Relaxed crystal structures

SrYPd2Bi3 (P4/nmm), relaxed in r2SCAN:
{"group": "P4/nmm", "origin": 2, "cell": {"a": 4.64, "c": 17.55}, "sites": [["Sr", "2c", 0.25, 0.25, 0.1603], ["Y", "2c", 0.25, 0.25, 0.5873], ["Pd", "4f", 0.75, 0.25, 0.3057], ["Bi", "2a", 0.75, 0.25, 0], ["Bi", "2c", 0.25, 0.25, 0.4019], ["Bi", "2c", 0.25, 0.25, 0.7864]]}

SrYPd2Bi3 (Pmm2), relaxed in r2SCAN:
{"group": "Pmm2", "cell": {"a": 4.735, "b": 4.725, "c": 17.039}, "sites": [["Bi", "1b", 0, 0.5, 0], ["Bi", "1c", 0.5, 0, 0.0024], ["Sr", "1a", 0, 0, 0.164], ["Bi", "1d", 0.5, 0.5, 0.2115], ["Pd", "1b", 0, 0.5, 0.3017], ["Pd", "1c", 0.5, 0, 0.31], ["Bi", "1a", 0, 0, 0.404], ["Y", "1d", 0.5, 0.5, 0.412], ["Pd", "1b", 0, 0.5, 0.5096], ["Y", "1a", 0, 0, 0.6049], ["Bi", "1d", 0.5, 0.5, 0.6097], ["Pd", "1c", 0.5, 0, 0.7027], ["Bi", "1a", 0, 0, 0.7931], ["Sr", "1d", 0.5, 0.5, 0.8362]]}

SrYPd2Bi3 (Pmm2), relaxed in r2SCAN:
{"group": "Pmm2", "cell": {"a": 4.733, "b": 4.788, "c": 17.127}, "sites": [["Bi", "1b", 0, 0.5, -0.0053], ["Bi", "1c", 0.5, 0, 0], ["Pd", "1d", 0.5, 0.5, 0.0812], ["Sr", "1a", 0, 0, 0.1761], ["Bi", "1d", 0.5, 0.5, 0.238], ["Pd", "1c", 0.5, 0, 0.3224], ["Bi", "1a", 0, 0, 0.4149], ["Y", "1d", 0.5, 0.5, 0.4217], ["Pd", "1b", 0, 0.5, 0.5161], ["Y", "1a", 0, 0, 0.6107], ["Bi", "1d", 0.5, 0.5, 0.6173], ["Pd", "1c", 0.5, 0, 0.7081], ["Bi", "1a", 0, 0, 0.8005], ["Sr", "1d", 0.5, 0.5, 0.8359]]}

SrPdBi2 (Pmm2), no spin, relaxed in r2SCAN:
{"group": "Pmm2", "cell": {"a": 4.726, "b": 4.813, "c": 10.464}, "sites": [["Bi", "1b", 0, 0.5, 0], ["Bi", "1c", 0.5, 0, 0.0069], ["Pd", "1d", 0.5, 0.5, 0.1426], ["Sr", "1a", 0, 0, 0.2811], ["Bi", "1d", 0.5, 0.5, 0.4022], ["Pd", "1c", 0.5, 0, 0.5188], ["Bi", "1a", 0, 0, 0.6495], ["Sr", "1d", 0.5, 0.5, 0.7419]]}

SrPdBi2 (P4/nmm), no spin, relaxed in r2SCAN:
{"group": "P4/nmm", "origin": 2, "cell": {"a": 4.709, "c": 10.44}, "sites": [["Sr", "2c", 0.25, 0.25, 0.2566], ["Pd", "2b", 0.75, 0.25, 0.5], ["Bi", "2a", 0.75, 0.25, 0], ["Bi", "2c", 0.25, 0.25, 0.6382]]}

SrYPd2Bi3 (Cmcm), relaxed in r2SCAN:
{"group": "Cmcm", "cell": {"a": 4.622, "b": 15.819, "c": 10.756}, "sites": [["Sr", "4c", 0, 0.7414, 0.25], ["Y", "4a", 0, 0, 0], ["Pd", "8f", 0, 0.1918, 0.0326], ["Bi", "8f", 0, 0.3677, 0.0904], ["Bi", "4c", 0, 0.088, 0.25]]}

SrYPd2Bi3 (P-4m2), relaxed in r2SCAN:
{"group": "P-4m2", "cell": {"a": 4.658, "c": 9.309}, "sites": [["Sr", "1a", 0, 0, 0], ["Y", "1c", 0.5, 0.5, 0.5], ["Pd", "2g", 0, 0.5, 0.318], ["Bi", "1d", 0, 0, 0.5], ["Bi", "2f", 0.5, 0.5, 0.1585]]}

SrYPd2Bi3 (Pmm2), relaxed in r2SCAN:
{"group": "Pmm2", "cell": {"a": 4.739, "b": 4.719, "c": 85.502}, "sites": [["Bi", "1b", 0, 0.5, 0.999], ["Bi", "1c", 0.5, 0, -0.0005], ["Pd", "1d", 0.5, 0.5, 0.0162], ["Sr", "1a", 0, 0, 0.0351], ["Bi", "1d", 0.5, 0.5, 0.0478], ["Pd", "1c", 0.5, 0, 0.0653], ["Bi", "1a", 0, 0, 0.0837], ["Y", "1d", 0.5, 0.5, 0.0848], ["Pd", "1b", 0, 0.5, 0.1042], ["Y", "1a", 0, 0, 0.1234], ["Bi", "1d", 0.5, 0.5, 0.1237], ["Pd", "1c", 0.5, 0, 0.1433], ["Bi", "1a", 0, 0, 0.1626], ["Y", "1d", 0.5, 0.5, 0.1627], ["Pd", "1b", 0, 0.5, 0.1823], ["Y", "1a", 0, 0, 0.2018], ["Bi", "1d", 0.5, 0.5, 0.2018], ["Pd", "1c", 0.5, 0, 0.2214], ["Bi", "1a", 0, 0, 0.2409], ["Y", "1d", 0.5, 0.5, 0.241], ["Pd", "1b", 0, 0.5, 0.2605], ["Y", "1a", 0, 0, 0.2801], ["Bi", "1d", 0.5, 0.5, 0.28], ["Pd", "1c", 0.5, 0, 0.2996], ["Bi", "1a", 0, 0, 0.3191], ["Y", "1d", 0.5, 0.5, 0.3192], ["Pd", "1b", 0, 0.5, 0.3387], ["Y", "1a", 0, 0, 0.3583], ["Bi", "1d", 0.5, 0.5, 0.3583], ["Pd", "1c", 0.5, 0, 0.3778], ["Bi", "1a", 0, 0, 0.3973], ["Y", "1d", 0.5, 0.5, 0.3977], ["Pd", "1b", 0, 0.5, 0.4168], ["Y", "1a", 0, 0, 0.4362], ["Bi", "1d", 0.5, 0.5, 0.4373], ["Pd", "1c", 0.5, 0, 0.4558], ["Bi", "1a", 0, 0, 0.4735], ["Sr", "1d", 0.5, 0.5, 0.4832], ["Bi", "1b", 0, 0.5, 0.5163], ["Bi", "1c", 0.5, 0, 0.5158], ["Sr", "1a", 0, 0, 0.5472], ["Bi", "1d", 0.5, 0.5, 0.5593], ["Pd", "1b", 0, 0.5, 0.5764], ["Pd", "1c", 0.5, 0, 0.5762], ["Bi", "1a", 0, 0, 0.5931], ["Sr", "1d", 0.5, 0.5, 0.6057], ["Bi", "1b", 0, 0.5, 0.6369], ["Bi", "1c", 0.5, 0, 0.6366], ["Sr", "1a", 0, 0, 0.6677], ["Bi", "1d", 0.5, 0.5, 0.6804], ["Pd", "1b", 0, 0.5, 0.6972], ["Pd", "1c", 0.5, 0, 0.6972], ["Bi", "1a", 0, 0, 0.7139], ["Sr", "1d", 0.5, 0.5, 0.7267], ["Bi", "1b", 0, 0.5, 0.7578], ["Bi", "1c", 0.5, 0, 0.7574], ["Sr", "1a", 0, 0, 0.7885], ["Bi", "1d", 0.5, 0.5, 0.8013], ["Pd", "1b", 0, 0.5, 0.818], ["Pd", "1c", 0.5, 0, 0.818], ["Bi", "1a", 0, 0, 0.8348], ["Sr", "1d", 0.5, 0.5, 0.8475], ["Bi", "1b", 0, 0.5, 0.8785], ["Bi", "1c", 0.5, 0, 0.8783], ["Sr", "1a", 0, 0, 0.9094], ["Bi", "1d", 0.5, 0.5, 0.9219], ["Pd", "1b", 0, 0.5, 0.9387], ["Pd", "1c", 0.5, 0, 0.9388], ["Bi", "1a", 0, 0, 0.9557], ["Sr", "1d", 0.5, 0.5, 0.9679]]}

SrYPd2Bi3 (Pm), relaxed in r2SCAN:
{"group": "Pm", "cell": {"a": 4.775, "b": 4.76, "c": 83.894, "beta": 90.04}, "sites": [["Bi", "1b", 0, 0.5, 0], ["Bi", "1a", 0.4991, 0, 0.0011], ["Pd", "1b", 0.5005, 0.5, 0.0173], ["Sr", "1a", -0.0001, 0, 0.0371], ["Bi", "1b", 0.4999, 0.5, 0.0495], ["Pd", "1a", 0.5004, 0, 0.0672], ["Bi", "1a", 0.0006, 0, 0.0858], ["Y", "1b", 0.5006, 0.5, 0.087], ["Pd", "1b", 0.0008, 0.5, 0.1065], ["Y", "1a", 0.001, 0, 0.126], ["Bi", "1b", 0.501, 0.5, 0.1263], ["Pd", "1a", 0.5012, 0, 0.1461], ["Bi", "1a", 0.0014, 0, 0.1657], ["Y", "1b", 0.5014, 0.5, 0.1658], ["Pd", "1b", 0.0017, 0.5, 0.1856], ["Y", "1a", 0.0019, 0, 0.2053], ["Bi", "1b", 0.5019, 0.5, 0.2054], ["Pd", "1a", 0.5021, 0, 0.2252], ["Bi", "1a", 0.0024, 0, 0.2449], ["Y", "1b", 0.5024, 0.5, 0.245], ["Pd", "1b", 0.0026, 0.5, 0.2648], ["Y", "1a", 0.0029, 0, 0.2846], ["Bi", "1b", 0.5029, 0.5, 0.2845], ["Pd", "1a", 0.5031, 0, 0.3043], ["Bi", "1a", 0.0034, 0, 0.3241], ["Y", "1b", 0.5034, 0.5, 0.3242], ["Pd", "1b", 0.0037, 0.5, 0.3439], ["Y", "1a", 0.0039, 0, 0.3638], ["Bi", "1b", 0.5039, 0.5, 0.3638], ["Pd", "1a", 0.5042, 0, 0.3834], ["Bi", "1a", 0.0044, 0, 0.4032], ["Y", "1b", 0.5045, 0.5, 0.4036], ["Pd", "1b", 0.0048, 0.5, 0.423], ["Y", "1a", 0.0051, 0, 0.4426], ["Bi", "1b", 0.505, 0.5, 0.4437], ["Pd", "1a", 0.5053, 0, 0.4623], ["Bi", "1a", 0.0056, 0, 0.48], ["Sr", "1b", 0.5058, 0.5, 0.4922], ["Pd", "1a", 0.0055, 0, 0.5122], ["Bi", "1b", 0.0065, 0.5, 0.5286], ["Bi", "1a", 0.5059, 0, 0.5291], ["Sr", "1a", 0.0065, 0, 0.5601], ["Bi", "1b", 0.5067, 0.5, 0.5682], ["Bi", "1a", 0.5049, 0, 0.5944], ["Sr", "1b", 0.0052, 0.5, 0.6032], ["Bi", "1a", 0.0218, 0, 0.6356], ["Bi", "1b", 0.5056, 0.5, 0.6349], ["Pd", "1b", 0.0006, 0.5, 0.6522], ["Sr", "1a", 0.5054, 0, 0.6697], ["Bi", "1b", 0.0205, 0.5, 0.6848], ["Pd", "1b", 0.5295, 0.5, 0.7014], ["Pd", "1a", 0.9281, 0, 0.7009], ["Bi", "1a", 0.4364, 0, 0.7174], ["Sr", "1b", 0.951, 0.5, 0.7326], ["Pd", "1a", 0.4567, 0, 0.7499], ["Bi", "1a", 0.9524, 0, 0.767], ["Bi", "1b", 0.4333, 0.5, 0.7669], ["Sr", "1a", 0.4575, 0, 0.7992], ["Bi", "1b", 0.9376, 0.5, 0.8112], ["Pd", "1b", 0.4261, 0.5, 0.8284], ["Pd", "1a", 0.0126, 0, 0.8281], ["Bi", "1a", 0.5068, 0, 0.8446], ["Sr", "1b", 0.9945, 0.5, 0.8595], ["Pd", "1a", 0.4948, 0, 0.8771], ["Bi", "1a", -0.0016, 0, 0.8944], ["Bi", "1b", 0.5089, 0.5, 0.8938], ["Sr", "1a", 0.498, 0, 0.926], ["Bi", "1b", -0.0022, 0.5, 0.9352], ["Bi", "1a", 0.0001, 0, 0.961], ["Sr", "1b", 0.5001, 0.5, 0.9692]]}

SrPdBi2 (P21/m), no spin, relaxed in r2SCAN:
{"group": "P2_1/m", "cell": {"a": 4.889, "b": 4.761, "c": 19.979, "beta": 98.07}, "sites": [["Bi", "2e", 0.0313, 0.25, 0.0559], ["Sr", "2e", 0.5504, 0.75, 0.09], ["Bi", "2e", 0.1239, 0.75, 0.2236], ["Bi", "2e", 0.6388, 0.25, 0.225], ["Pd", "2e", 0.6591, 0.75, 0.2942], ["Sr", "2e", 0.2051, 0.25, 0.3692], ["Bi", "2e", 0.758, 0.75, 0.4327], ["Pd", "2e", 0.3061, 0.75, 0.4998]]}

SrY3Pd4Bi5 (P-4m2), no spin, relaxed in r2SCAN:
{"group": "P-4m2", "cell": {"a": 4.689, "c": 16.016}, "sites": [["Sr", "1a", 0, 0, 0], ["Bi", "2f", 0.5, 0.5, 0.092], ["Pd", "2g", 0, 0.5, 0.1844], ["Y", "2f", 0.5, 0.5, 0.2924], ["Bi", "2e", 0, 0, 0.2851], ["Pd", "2g", 0, 0.5, 0.6051], ["Y", "1d", 0, 0, 0.5], ["Bi", "1c", 0.5, 0.5, 0.5]]}

SrYPd2Bi3 (P21/m), relaxed in r2SCAN:
{"group": "P2_1/m", "cell": {"a": 4.784, "b": 4.711, "c": 51.149, "beta": 90.19}, "sites": [["Sr", "2e", 0.2353, 0.25, 0.0539], ["Sr", "2e", 0.242, 0.25, 0.1461], ["Sr", "2e", 0.749, 0.25, 0.4705], ["Y", "2e", 0.7441, 0.25, 0.333], ["Y", "2e", 0.7535, 0.25, 0.6021], ["Y", "2e", 0.7583, 0.25, 0.7336], ["Pd", "2e", 0.2427, 0.25, 0.2989], ["Pd", "2e", 0.2475, 0.25, 0.4284], ["Pd", "2e", 0.2547, 0.25, 0.6353], ["Pd", "2e", 0.2589, 0.25, 0.7652], ["Pd", "2e", 0.7386, 0.25, 0.1014], ["Pd", "2e", 0.7603, 0.25, 0.8983], ["Bi", "2e", 0.2583, 0.25, 0.8668], ["Bi", "2e", 0.2625, 0.25, 0.9291], ["Bi", "2e", 0.7136, 0.25, 0.0013], ["Bi", "2e", 0.7442, 0.25, 0.2009], ["Bi", "2e", 0.7416, 0.25, 0.2678], ["Bi", "2e", 0.7465, 0.25, 0.3981], ["Bi", "2e", 0.7513, 0.25, 0.539], ["Bi", "2e", 0.7559, 0.25, 0.6677], ["Bi", "2e", 0.7593, 0.25, 0.7993]]}

SrPdBi2 (I4/mmm), no spin, relaxed in r2SCAN:
{"group": "I4/mmm", "cell": {"a": 4.678, "c": 21.013}, "sites": [["Pd", "4c", 0, 0.5, 0], ["Bi", "4e", 0, 0, 0.0754], ["Sr", "4e", 0, 0, 0.3831], ["Bi", "4d", 0, 0.5, 0.25]]}
